Relaxed structures from a DFT study of C at the Σ3 (112)[1-10] symmetric tilt grain boundary in fcc Ir

They can include metastable forms and reference structures, such as a clean host or a free molecule. Learned potentials proposed many of the starting structures, and made any amorphous part.

A periodic cell (1 C and 128 Ir atoms), relaxed in r2SCAN with the first 16 atoms held:
129
Lattice="5.4376 6.6597 0 -5.4376 6.6597 0 0 0 25.5687" pbc="T T T"
Ir -0.68 1.606 0.54
Ir -3.399 8.266 0.54
Ir -0.68 8.266 0.54
Ir 2.039 8.266 0.54
Ir -4.758 6.097 1.374
Ir -2.039 6.097 1.374
Ir 0.68 6.098 1.374
Ir 3.399 6.097 1.374
Ir -2.039 2.767 24.195
Ir 0.68 2.768 24.195
Ir -2.039 9.427 24.195
Ir 0.68 9.427 24.195
Ir -3.399 4.936 25.029
Ir -0.68 4.936 25.029
Ir 2.039 4.936 25.029
Ir -0.68 11.596 25.029
Ir -0.68 3.86 2.007
Ir 2.038 3.86 2.008
Ir -0.68 10.52 2.009
Ir 2.039 10.519 2.008
Ir 0.682 1.662 2.838
Ir -2.037 8.321 2.836
Ir 0.682 8.321 2.836
Ir 3.401 8.322 2.838
Ir -3.399 6.091 3.694
Ir -0.681 6.088 3.694
Ir 2.037 6.091 3.694
Ir 4.757 6.09 3.693
Ir -2.04 3.873 4.389
Ir 0.679 3.872 4.389
Ir -2.04 10.532 4.391
Ir 0.679 10.532 4.391
Ir -0.681 1.661 5.21
Ir -3.399 8.32 5.21
Ir -0.681 8.319 5.204
Ir 2.037 8.32 5.21
Ir -4.759 6.105 6.024
Ir -2.04 6.105 6.026
Ir 0.678 6.106 6.026
Ir 3.397 6.105 6.024
Ir -0.682 3.872 6.744
Ir 2.038 3.874 6.741
Ir -0.682 10.53 6.745
Ir 2.036 10.533 6.741
Ir 0.68 1.658 7.556
Ir -2.04 8.314 7.556
Ir 0.676 8.314 7.557
Ir 3.393 8.317 7.556
Ir -3.398 6.102 8.373
Ir -0.682 6.104 8.377
Ir 2.035 6.103 8.373
Ir 4.756 6.094 8.37
Ir -2.04 3.882 9.085
Ir 0.675 3.883 9.085
Ir -2.043 10.541 9.075
Ir 0.679 10.54 9.076
Ir -0.685 1.636 9.881
Ir -3.404 8.317 9.924
Ir -0.685 8.322 9.93
Ir 2.034 8.317 9.924
Ir -4.765 6.106 10.752
Ir -2.046 6.122 10.757
Ir 0.68 6.121 10.757
Ir 3.4 6.107 10.753
Ir -0.683 3.937 11.43
Ir 2.054 3.893 11.401
Ir -0.683 10.544 11.413
Ir 2.018 10.552 11.401
Ir 0.719 1.657 12.225
Ir 3.352 8.316 12.225
Ir -2.041 8.371 12.236
Ir 0.674 8.371 12.236
C -0.683 2.874 13.157
Ir -2.083 5.14 13.323
Ir 0.715 5.139 13.324
Ir 3.397 5.054 13.334
Ir 0.672 11.714 13.334
Ir -3.384 7.227 14.186
Ir 2.017 7.226 14.186
Ir 4.754 7.164 14.196
Ir -0.683 7.272 14.177
Ir -2.046 2.833 14.729
Ir 0.679 2.834 14.73
Ir -2.058 9.471 14.807
Ir 0.693 9.471 14.807
Ir -3.405 5.01 15.648
Ir -0.683 5.047 15.643
Ir 2.038 5.01 15.648
Ir -0.684 11.645 15.646
Ir -4.758 7.241 16.496
Ir -2.041 7.244 16.503
Ir 0.676 7.244 16.502
Ir 3.395 7.241 16.496
Ir -0.682 2.801 17.201
Ir 2.031 2.797 17.199
Ir -0.682 9.453 17.198
Ir 2.043 9.457 17.199
Ir -2.041 5.009 18.007
Ir 0.678 5.009 18.007
Ir 3.397 5.006 18.009
Ir 0.677 11.665 18.009
Ir -3.401 7.219 18.833
Ir -0.682 7.218 18.839
Ir 2.038 7.219 18.832
Ir 4.756 7.219 18.829
Ir -2.04 2.795 19.537
Ir 0.677 2.795 19.537
Ir -2.037 9.454 19.547
Ir 0.675 9.454 19.547
Ir -3.401 5.003 20.361
Ir -0.682 5.003 20.361
Ir 2.037 5.004 20.361
Ir -0.682 11.667 20.362
Ir -4.759 7.215 21.18
Ir -2.041 7.213 21.185
Ir 0.679 7.213 21.185
Ir 3.397 7.214 21.181
Ir -0.681 2.769 21.877
Ir 2.035 2.769 21.873
Ir -0.681 9.429 21.871
Ir 2.041 9.429 21.874
Ir -2.038 4.996 22.733
Ir 0.68 4.996 22.732
Ir 3.399 4.997 22.732
Ir 0.68 11.657 22.732
Ir -3.399 7.193 23.564
Ir -0.68 7.193 23.567
Ir 2.038 7.193 23.564
Ir 4.757 7.192 23.564

A periodic cell (1 C and 128 Ir atoms), relaxed in r2SCAN with the first 16 atoms held:
129
Lattice="5.4376 6.6597 0 -5.4376 6.6597 0 0 0 25.5687" pbc="T T T"
Ir -0.68 1.606 0.54
Ir -3.399 8.266 0.54
Ir -0.68 8.266 0.54
Ir 2.039 8.266 0.54
Ir -4.758 6.097 1.374
Ir -2.039 6.097 1.374
Ir 0.68 6.098 1.374
Ir 3.399 6.097 1.374
Ir -2.039 2.767 24.195
Ir 0.68 2.768 24.195
Ir -2.039 9.427 24.195
Ir 0.68 9.427 24.195
Ir -3.399 4.936 25.029
Ir -0.68 4.936 25.029
Ir 2.039 4.936 25.029
Ir -0.68 11.596 25.029
Ir -0.68 3.858 2.006
Ir 2.038 3.858 2.006
Ir -0.681 10.517 2.005
Ir 2.039 10.517 2.005
Ir 0.682 1.659 2.838
Ir -2.038 8.318 2.837
Ir 0.681 8.32 2.834
Ir 3.401 8.318 2.837
Ir -3.401 6.086 3.689
Ir -0.68 6.083 3.689
Ir 2.036 6.084 3.69
Ir 4.757 6.085 3.689
Ir -2.04 3.867 4.389
Ir 0.678 3.866 4.387
Ir -2.042 10.526 4.389
Ir 0.679 10.526 4.388
Ir -0.682 1.653 5.209
Ir -3.4 8.313 5.209
Ir -0.682 8.311 5.204
Ir 2.038 8.311 5.204
Ir -4.76 6.096 6.019
Ir -2.042 6.095 6.014
Ir 0.677 6.097 6.02
Ir 3.398 6.095 6.014
Ir -0.682 3.862 6.745
Ir 2.037 3.862 6.745
Ir -0.68 10.521 6.735
Ir 2.034 10.521 6.736
Ir 0.677 8.305 7.547
Ir 0.678 1.646 7.557
Ir -2.042 8.303 7.555
Ir 3.396 8.303 7.555
Ir -3.399 6.081 8.364
Ir -0.687 6.091 8.365
Ir 2.04 6.091 8.365
Ir 4.753 6.082 8.364
Ir -2.047 3.859 9.076
Ir 0.677 3.873 9.073
Ir -2.036 10.52 9.076
Ir 0.678 10.518 9.075
Ir -0.692 1.62 9.907
Ir -3.397 8.28 9.907
Ir -0.69 8.311 9.927
Ir 2.037 8.311 9.926
Ir -4.762 6.062 10.712
Ir 0.676 6.136 10.681
Ir -2.045 6.087 10.757
Ir 3.398 6.087 10.757
Ir -0.695 3.888 11.428
Ir 2.047 3.888 11.426
Ir -0.686 10.526 11.419
Ir 2.037 10.525 11.418
Ir 0.677 1.57 12.223
Ir -2.032 8.342 12.234
Ir 3.383 8.341 12.234
Ir 0.676 8.356 12.243
C 0.673 3.441 12.961
Ir 0.676 5.364 13.195
Ir -2.072 5.107 13.332
Ir 3.42 5.108 13.332
Ir 0.675 11.746 13.324
Ir -3.375 7.239 14.193
Ir 4.727 7.239 14.194
Ir -0.706 7.301 14.221
Ir 2.057 7.301 14.221
Ir -2.031 2.855 14.803
Ir -2.055 9.515 14.802
Ir 0.676 9.511 14.806
Ir 0.675 2.785 14.851
Ir -3.403 5.025 15.641
Ir -0.69 5.053 15.644
Ir 2.04 5.054 15.644
Ir -0.685 11.685 15.641
Ir -4.761 7.261 16.508
Ir -2.045 7.266 16.517
Ir 0.676 7.262 16.514
Ir 3.398 7.266 16.517
Ir -0.681 2.824 17.205
Ir 2.034 2.823 17.205
Ir -0.686 9.478 17.201
Ir 2.039 9.478 17.201
Ir -2.04 5.024 18.009
Ir 0.677 5.025 18.011
Ir 3.394 5.024 18.008
Ir 0.677 11.686 18.011
Ir -3.404 7.232 18.846
Ir -0.682 7.231 18.846
Ir 2.037 7.231 18.846
Ir 4.758 7.232 18.845
Ir 0.678 2.808 19.543
Ir 0.678 9.462 19.541
Ir -2.045 2.806 19.55
Ir -2.037 9.466 19.551
Ir -3.399 5.015 20.359
Ir -0.682 5.013 20.365
Ir 2.036 5.013 20.365
Ir -0.684 11.675 20.358
Ir -4.759 7.222 21.191
Ir -2.042 7.224 21.187
Ir 0.678 7.223 21.19
Ir 3.398 7.224 21.187
Ir -0.681 2.778 21.878
Ir 2.037 2.777 21.878
Ir -0.68 9.438 21.877
Ir 2.037 9.438 21.878
Ir -2.039 5.001 22.733
Ir 0.68 5.001 22.733
Ir 3.399 5 22.733
Ir 0.68 11.661 22.733
Ir -3.4 7.194 23.569
Ir -0.68 7.194 23.569
Ir 2.039 7.194 23.569
Ir 4.757 7.193 23.569

A periodic cell (1 C and 128 Ir atoms), relaxed in r2SCAN with the first 16 atoms held:
129
Lattice="5.4376 6.6597 0 -5.4376 6.6597 0 0 0 25.5687" pbc="T T T"
Ir -0.68 1.606 0.54
Ir -3.399 8.266 0.54
Ir -0.68 8.266 0.54
Ir 2.039 8.266 0.54
Ir -4.758 6.097 1.374
Ir -2.039 6.097 1.374
Ir 0.68 6.098 1.374
Ir 3.399 6.097 1.374
Ir -2.039 2.767 24.195
Ir 0.68 2.768 24.195
Ir -2.039 9.427 24.195
Ir 0.68 9.427 24.195
Ir -3.399 4.936 25.029
Ir -0.68 4.936 25.029
Ir 2.039 4.936 25.029
Ir -0.68 11.596 25.029
Ir -0.68 3.865 2.005
Ir 2.039 3.865 2.003
Ir -0.68 10.524 2.006
Ir 2.038 10.523 2.003
Ir 0.681 1.671 2.837
Ir -2.037 8.331 2.836
Ir 0.682 8.33 2.834
Ir 3.4 8.33 2.834
Ir -3.4 6.107 3.691
Ir -0.683 6.107 3.695
Ir 2.038 6.108 3.697
Ir 4.759 6.107 3.695
Ir -2.041 3.89 4.384
Ir 0.677 3.891 4.383
Ir 0.679 10.55 4.384
Ir -2.039 10.55 4.382
Ir -0.683 1.682 5.207
Ir -3.4 8.343 5.203
Ir -0.68 8.342 5.207
Ir 2.038 8.345 5.21
Ir -4.761 6.135 6.026
Ir -2.039 6.135 6.026
Ir 0.683 6.133 6.02
Ir 3.392 6.133 6.02
Ir -0.686 3.902 6.732
Ir 2.037 3.904 6.725
Ir -0.678 10.561 6.732
Ir 2.037 10.561 6.734
Ir 0.676 1.694 7.554
Ir -2.041 8.353 7.554
Ir 0.677 8.354 7.563
Ir 3.396 8.353 7.562
Ir -3.401 6.142 8.351
Ir -0.686 6.145 8.368
Ir 2.037 6.144 8.371
Ir 4.76 6.144 8.367
Ir -2.045 3.938 9.079
Ir 0.676 3.93 9.059
Ir -2.041 10.589 9.059
Ir 0.68 10.598 9.078
Ir -0.704 1.705 9.908
Ir 2.033 8.338 9.933
Ir -3.404 8.415 9.87
Ir -0.667 8.365 9.909
Ir -4.769 6.146 10.821
Ir -2.035 6.147 10.823
Ir 0.658 6.159 10.761
Ir 3.413 6.16 10.762
Ir -0.673 3.915 11.382
Ir 2.035 3.964 11.375
Ir 2.036 10.534 11.409
Ir -0.694 10.575 11.382
C -3.404 6.933 12.116
Ir 0.668 8.397 12.24
Ir 3.402 8.397 12.24
Ir 0.635 1.822 12.282
Ir -2.003 8.481 12.28
Ir 0.676 5.022 13.336
Ir 3.393 5.022 13.335
Ir -2.021 4.964 13.357
Ir 0.653 11.624 13.357
Ir -3.402 7.19 14.132
Ir 2.035 7.199 14.146
Ir -0.658 7.188 14.172
Ir 4.728 7.188 14.171
Ir -2.043 2.76 14.814
Ir 0.673 2.77 14.829
Ir -2.039 9.43 14.829
Ir 0.677 9.42 14.813
Ir -0.68 4.964 15.648
Ir 2.035 4.975 15.641
Ir -0.689 11.624 15.648
Ir -3.403 4.953 15.663
Ir -4.762 7.191 16.481
Ir -2.041 7.191 16.481
Ir 0.678 7.196 16.491
Ir 3.396 7.196 16.491
Ir -0.679 2.754 17.199
Ir 2.037 2.755 17.194
Ir -0.685 9.414 17.199
Ir 2.037 9.411 17.198
Ir -2.04 4.972 18.014
Ir 0.68 4.971 18.016
Ir 3.394 4.97 18.016
Ir 0.676 11.632 18.014
Ir -3.401 7.188 18.823
Ir -0.68 7.189 18.828
Ir 2.036 7.187 18.823
Ir 4.753 7.189 18.827
Ir -2.041 2.765 19.546
Ir 0.677 2.765 19.544
Ir -2.04 9.425 19.544
Ir 0.678 9.426 19.545
Ir -3.401 4.982 20.359
Ir -0.682 4.981 20.362
Ir 2.037 4.98 20.365
Ir -0.683 11.64 20.362
Ir -4.759 7.196 21.177
Ir -2.041 7.196 21.177
Ir 0.677 7.196 21.177
Ir 3.398 7.196 21.177
Ir -0.681 2.753 21.878
Ir 2.038 2.751 21.877
Ir -0.681 9.413 21.878
Ir 2.037 9.413 21.878
Ir -2.039 4.988 22.732
Ir 0.68 4.987 22.732
Ir 3.399 4.987 22.732
Ir 0.68 11.647 22.731
Ir -3.4 7.188 23.563
Ir -0.681 7.188 23.562
Ir 2.038 7.188 23.562
Ir 4.757 7.188 23.562

A periodic cell (1 C and 128 Ir atoms), relaxed in r2SCAN with the first 16 atoms held:
129
Lattice="5.4376 6.6597 0 -5.4376 6.6597 0 0 0 25.5687" pbc="T T T"
Ir -0.68 1.606 0.54
Ir -3.399 8.266 0.54
Ir -0.68 8.266 0.54
Ir 2.039 8.266 0.54
Ir -4.758 6.097 1.374
Ir -2.039 6.097 1.374
Ir 0.68 6.098 1.374
Ir 3.399 6.097 1.374
Ir -2.039 2.767 24.195
Ir 0.68 2.768 24.195
Ir -2.039 9.427 24.195
Ir 0.68 9.427 24.195
Ir -3.399 4.936 25.029
Ir -0.68 4.936 25.029
Ir 2.039 4.936 25.029
Ir -0.68 11.596 25.029
Ir -0.68 3.863 2.006
Ir 2.039 3.864 2.005
Ir -0.68 10.523 2.006
Ir 2.038 10.521 2.004
Ir 0.681 1.669 2.836
Ir -2.036 8.329 2.836
Ir 0.683 8.328 2.833
Ir 3.399 8.328 2.833
Ir -3.4 6.101 3.689
Ir -0.681 6.101 3.691
Ir 2.038 6.102 3.69
Ir 4.757 6.101 3.691
Ir -2.04 3.884 4.384
Ir 0.679 3.886 4.384
Ir -2.04 10.545 4.384
Ir 0.679 10.543 4.384
Ir -0.683 1.675 5.206
Ir -3.4 8.336 5.199
Ir -0.679 8.335 5.206
Ir 2.038 8.335 5.21
Ir -4.763 6.125 6.016
Ir -2.037 6.126 6.016
Ir 0.683 6.121 6.017
Ir 3.392 6.121 6.017
Ir -0.686 3.893 6.731
Ir 2.037 3.896 6.731
Ir 2.038 10.549 6.735
Ir -0.677 10.552 6.731
Ir 0.669 1.681 7.543
Ir -2.034 8.34 7.544
Ir 0.679 8.341 7.557
Ir 3.395 8.34 7.557
Ir -3.401 6.117 8.328
Ir -0.682 6.13 8.359
Ir 2.037 6.133 8.369
Ir 4.757 6.129 8.358
Ir -2.044 3.919 9.083
Ir 0.671 3.917 9.07
Ir -2.035 10.576 9.069
Ir 0.681 10.579 9.082
Ir -3.404 8.418 9.822
Ir -0.721 1.693 9.91
Ir 2.033 8.329 9.943
Ir -0.649 8.353 9.91
Ir -4.812 6.081 10.759
Ir -1.991 6.082 10.76
Ir 0.667 6.141 10.763
Ir 3.405 6.141 10.763
Ir -0.668 3.894 11.41
Ir 2.036 3.953 11.399
Ir 2.036 10.53 11.432
Ir -0.698 10.554 11.409
C -3.402 7.307 11.498
Ir 0.67 8.379 12.248
Ir 3.401 8.378 12.248
Ir 0.62 1.78 12.32
Ir -1.986 8.44 12.321
Ir 0.673 5.043 13.343
Ir 3.397 5.043 13.342
Ir -2.038 5.015 13.352
Ir 0.671 11.675 13.351
Ir -3.402 7.207 14.218
Ir -0.671 7.202 14.191
Ir 2.036 7.212 14.164
Ir 4.742 7.202 14.191
Ir -2.045 2.783 14.815
Ir 0.675 2.791 14.827
Ir 0.679 9.442 14.816
Ir -2.04 9.45 14.827
Ir -0.683 4.984 15.65
Ir 2.035 4.99 15.646
Ir -0.685 11.644 15.65
Ir -3.403 4.979 15.651
Ir -4.764 7.213 16.506
Ir -2.038 7.213 16.506
Ir 0.682 7.215 16.499
Ir 3.392 7.214 16.499
Ir -0.681 2.772 17.202
Ir 2.036 2.773 17.203
Ir -0.683 9.431 17.201
Ir 2.037 9.429 17.201
Ir -2.04 4.984 18.018
Ir 0.679 4.985 18.018
Ir 3.396 4.985 18.018
Ir 0.677 11.643 18.018
Ir -3.401 7.199 18.835
Ir -0.68 7.199 18.834
Ir 2.037 7.197 18.837
Ir 4.753 7.199 18.834
Ir -2.042 2.776 19.547
Ir 0.677 2.777 19.547
Ir -2.04 9.436 19.547
Ir 0.679 9.436 19.547
Ir -3.401 4.99 20.364
Ir -0.681 4.99 20.365
Ir 2.037 4.99 20.366
Ir -0.682 11.65 20.365
Ir -4.759 7.204 21.183
Ir -2.04 7.204 21.183
Ir 0.679 7.203 21.186
Ir 3.397 7.203 21.186
Ir -0.681 2.76 21.879
Ir 2.038 2.759 21.878
Ir -0.681 9.419 21.879
Ir 2.038 9.42 21.88
Ir -2.039 4.991 22.734
Ir 0.68 4.991 22.734
Ir 3.399 4.99 22.734
Ir 0.68 11.651 22.733
Ir -3.4 7.189 23.566
Ir -0.681 7.189 23.566
Ir 2.038 7.19 23.568
Ir 4.757 7.189 23.566

A periodic cell (1 C and 128 Ir atoms), relaxed in r2SCAN with the first 16 atoms held:
129
Lattice="5.4376 6.6597 0 -5.4376 6.6597 0 0 0 25.5687" pbc="T T T"
Ir -0.68 1.606 0.54
Ir -3.399 8.266 0.54
Ir -0.68 8.266 0.54
Ir 2.039 8.266 0.54
Ir -4.758 6.097 1.374
Ir -2.039 6.097 1.374
Ir 0.68 6.098 1.374
Ir 3.399 6.097 1.374
Ir -2.039 2.767 24.195
Ir 0.68 2.768 24.195
Ir -2.039 9.427 24.195
Ir 0.68 9.427 24.195
Ir -3.399 4.936 25.029
Ir -0.68 4.936 25.029
Ir 2.039 4.936 25.029
Ir -0.68 11.596 25.029
Ir -0.682 3.862 2.005
Ir 2.039 3.863 2.006
Ir -0.679 10.522 2.005
Ir 2.039 10.52 1.998
Ir 0.683 1.664 2.835
Ir -2.038 8.323 2.835
Ir 0.682 8.326 2.835
Ir 3.4 8.325 2.834
Ir -3.4 6.094 3.694
Ir -0.683 6.097 3.691
Ir 2.038 6.097 3.685
Ir 4.758 6.097 3.69
Ir -2.042 3.876 4.386
Ir 0.675 3.881 4.38
Ir -2.037 10.541 4.38
Ir 0.68 10.536 4.386
Ir -0.679 1.672 5.201
Ir -3.4 8.326 5.207
Ir -0.684 8.332 5.201
Ir 2.037 8.334 5.204
Ir -4.759 6.117 6.02
Ir -2.041 6.116 6.02
Ir 0.665 6.12 6.003
Ir 3.409 6.12 6.003
Ir -0.685 3.886 6.734
Ir 2.037 3.875 6.706
Ir -0.679 10.546 6.734
Ir 2.037 10.549 6.742
Ir 0.684 1.666 7.56
Ir -2.049 8.326 7.56
Ir 0.668 8.338 7.559
Ir 3.405 8.338 7.558
Ir 2.037 6.192 8.257
Ir -3.401 6.11 8.379
Ir -0.707 6.128 8.368
Ir 4.78 6.128 8.368
Ir -2.044 3.902 9.085
Ir 0.62 3.853 9.061
Ir -1.985 10.514 9.061
Ir 0.679 10.562 9.085
C 2.036 5.097 9.935
Ir -3.406 8.292 9.945
Ir 2.033 8.357 9.944
Ir -0.689 1.666 9.953
Ir -0.683 8.324 9.953
Ir -4.76 6.124 10.781
Ir -2.046 6.124 10.781
Ir 0.614 6.177 10.892
Ir 3.456 6.177 10.895
Ir -0.71 3.886 11.443
Ir -0.659 10.546 11.444
Ir 2.035 10.572 11.421
Ir 2.035 3.857 11.536
Ir 0.673 1.716 12.257
Ir -2.04 8.375 12.257
Ir 0.685 8.41 12.272
Ir 3.384 8.41 12.273
Ir 0.654 5.047 13.381
Ir 3.415 5.047 13.382
Ir -2.048 5.059 13.352
Ir 0.679 11.718 13.352
Ir -3.402 7.227 14.181
Ir -0.682 7.226 14.182
Ir 2.035 7.224 14.181
Ir 4.753 7.226 14.182
Ir -2.042 2.802 14.816
Ir 0.674 2.798 14.819
Ir -2.041 9.457 14.819
Ir 0.676 9.462 14.816
Ir -3.403 5.001 15.652
Ir -0.691 4.999 15.66
Ir 2.034 4.999 15.66
Ir -0.678 11.659 15.661
Ir -4.761 7.227 16.502
Ir -2.041 7.227 16.502
Ir 0.678 7.228 16.504
Ir 3.394 7.228 16.504
Ir -0.683 2.782 17.2
Ir 2.037 2.782 17.2
Ir -0.682 9.442 17.2
Ir 2.036 9.444 17.199
Ir -2.043 4.995 18.024
Ir 0.676 4.995 18.019
Ir 3.397 4.996 18.02
Ir 0.68 11.654 18.024
Ir -3.402 7.208 18.834
Ir -0.682 7.208 18.836
Ir 2.036 7.207 18.838
Ir 4.755 7.208 18.836
Ir -2.041 2.784 19.547
Ir 0.678 2.784 19.547
Ir -2.041 9.444 19.547
Ir 0.678 9.444 19.547
Ir -3.401 4.997 20.369
Ir -0.683 4.997 20.367
Ir 2.037 4.996 20.365
Ir -0.682 11.657 20.367
Ir -4.759 7.209 21.184
Ir -2.041 7.209 21.184
Ir 0.678 7.209 21.184
Ir 3.397 7.208 21.185
Ir -0.681 2.764 21.879
Ir 2.038 2.764 21.878
Ir -0.681 9.424 21.879
Ir 2.038 9.423 21.879
Ir -2.04 4.994 22.735
Ir 0.68 4.994 22.734
Ir 3.399 4.993 22.734
Ir 0.68 11.654 22.735
Ir -3.4 7.191 23.567
Ir -0.681 7.19 23.567
Ir 2.038 7.19 23.566
Ir 4.757 7.191 23.567

A periodic cell (1 C and 127 Ir atoms), relaxed in r2SCAN with the first 16 atoms held:
128
Lattice="5.4376 6.6597 0 -5.4376 6.6597 0 0 0 25.5687" pbc="T T T"
Ir -0.68 1.606 0.54
Ir -3.399 8.266 0.54
Ir -0.68 8.266 0.54
Ir 2.039 8.266 0.54
Ir -4.758 6.097 1.374
Ir -2.039 6.097 1.374
Ir 0.68 6.098 1.374
Ir 3.399 6.097 1.374
Ir -2.039 2.767 24.195
Ir 0.68 2.768 24.195
Ir -2.039 9.427 24.195
Ir 0.68 9.427 24.195
Ir -3.399 4.936 25.029
Ir -0.68 4.936 25.029
Ir 2.039 4.936 25.029
Ir -0.68 11.596 25.029
Ir -0.68 3.859 2.011
Ir 2.04 3.861 2.009
Ir -0.682 10.521 2.01
Ir 2.038 10.52 2.012
Ir 0.681 1.662 2.842
Ir -2.037 8.321 2.841
Ir 0.682 8.321 2.842
Ir 3.4 8.323 2.842
Ir -3.399 6.094 3.696
Ir -0.682 6.094 3.697
Ir 2.038 6.097 3.701
Ir 4.756 6.097 3.701
Ir -2.04 3.876 4.394
Ir 0.679 3.88 4.391
Ir -2.041 10.537 4.39
Ir 0.678 10.54 4.391
Ir -0.674 1.669 5.227
Ir -3.397 8.326 5.213
Ir -0.684 8.327 5.213
Ir 2.03 8.328 5.226
Ir -4.762 6.112 6.03
Ir -2.041 6.116 6.037
Ir 0.68 6.113 6.03
Ir 3.397 6.112 6.04
Ir -0.681 3.883 6.743
Ir 2.04 3.876 6.748
Ir -0.685 10.535 6.748
Ir 2.037 10.543 6.743
Ir 0.677 1.663 7.569
Ir -2.042 8.325 7.569
Ir 0.676 8.323 7.57
Ir 3.396 8.329 7.555
Ir -3.391 6.121 8.386
Ir -0.694 6.121 8.387
Ir 2.034 6.115 8.387
Ir 4.757 6.114 8.387
Ir -2.042 3.905 9.075
Ir 0.677 3.901 9.077
Ir -2.042 10.546 9.11
Ir 0.677 10.56 9.076
Ir -0.691 1.679 9.927
Ir 2.041 8.338 9.927
Ir -3.417 8.334 9.953
Ir -0.67 8.335 9.953
Ir -4.761 6.142 10.767
Ir 0.676 6.141 10.767
Ir 3.396 6.13 10.774
Ir -2.042 6.232 10.85
Ir -0.667 3.892 11.385
Ir 2.048 3.875 11.408
Ir -0.695 10.535 11.406
Ir 2.018 10.552 11.384
Ir 0.629 1.758 12.217
Ir 0.724 8.418 12.217
Ir 3.395 8.392 12.249
C -2.042 6.942 12.642
Ir -2.044 4.971 13.317
Ir 0.696 5.032 13.318
Ir 3.394 5.019 13.32
Ir 0.655 11.691 13.318
Ir -3.387 7.292 14.058
Ir -0.699 7.29 14.059
Ir 2.011 7.207 14.154
Ir 4.777 7.207 14.154
Ir -2.042 2.765 14.834
Ir 0.683 2.783 14.778
Ir 0.67 9.443 14.777
Ir -2.042 9.483 14.887
Ir -3.407 4.988 15.639
Ir -0.681 4.989 15.639
Ir 2.028 5.001 15.628
Ir -0.676 11.661 15.629
Ir -4.764 7.217 16.482
Ir -2.041 7.238 16.456
Ir 0.68 7.218 16.483
Ir 3.396 7.214 16.477
Ir -0.681 2.783 17.178
Ir 2.032 2.779 17.192
Ir -0.678 9.438 17.193
Ir 2.035 9.443 17.178
Ir -2.041 4.998 17.998
Ir 0.674 4.994 18.003
Ir 3.396 4.995 18.008
Ir 0.681 11.654 18.003
Ir -3.398 7.206 18.81
Ir -0.685 7.206 18.811
Ir 2.039 7.21 18.821
Ir 4.753 7.21 18.821
Ir -2.041 2.783 19.536
Ir 0.679 2.78 19.535
Ir -2.041 9.441 19.538
Ir 0.677 9.44 19.535
Ir -3.401 4.995 20.35
Ir -0.682 4.994 20.35
Ir 2.037 4.993 20.355
Ir -0.682 11.653 20.356
Ir -4.756 7.207 21.167
Ir -2.04 7.205 21.176
Ir 0.675 7.207 21.166
Ir 3.397 7.207 21.161
Ir -0.683 2.763 21.875
Ir 2.038 2.763 21.872
Ir -0.681 9.422 21.872
Ir 2.039 9.422 21.874
Ir -2.039 4.993 22.725
Ir 0.68 4.993 22.727
Ir 3.399 4.995 22.729
Ir 0.68 11.652 22.727
Ir -3.4 7.191 23.556
Ir -0.68 7.191 23.557
Ir 2.037 7.191 23.555
Ir 4.759 7.191 23.555
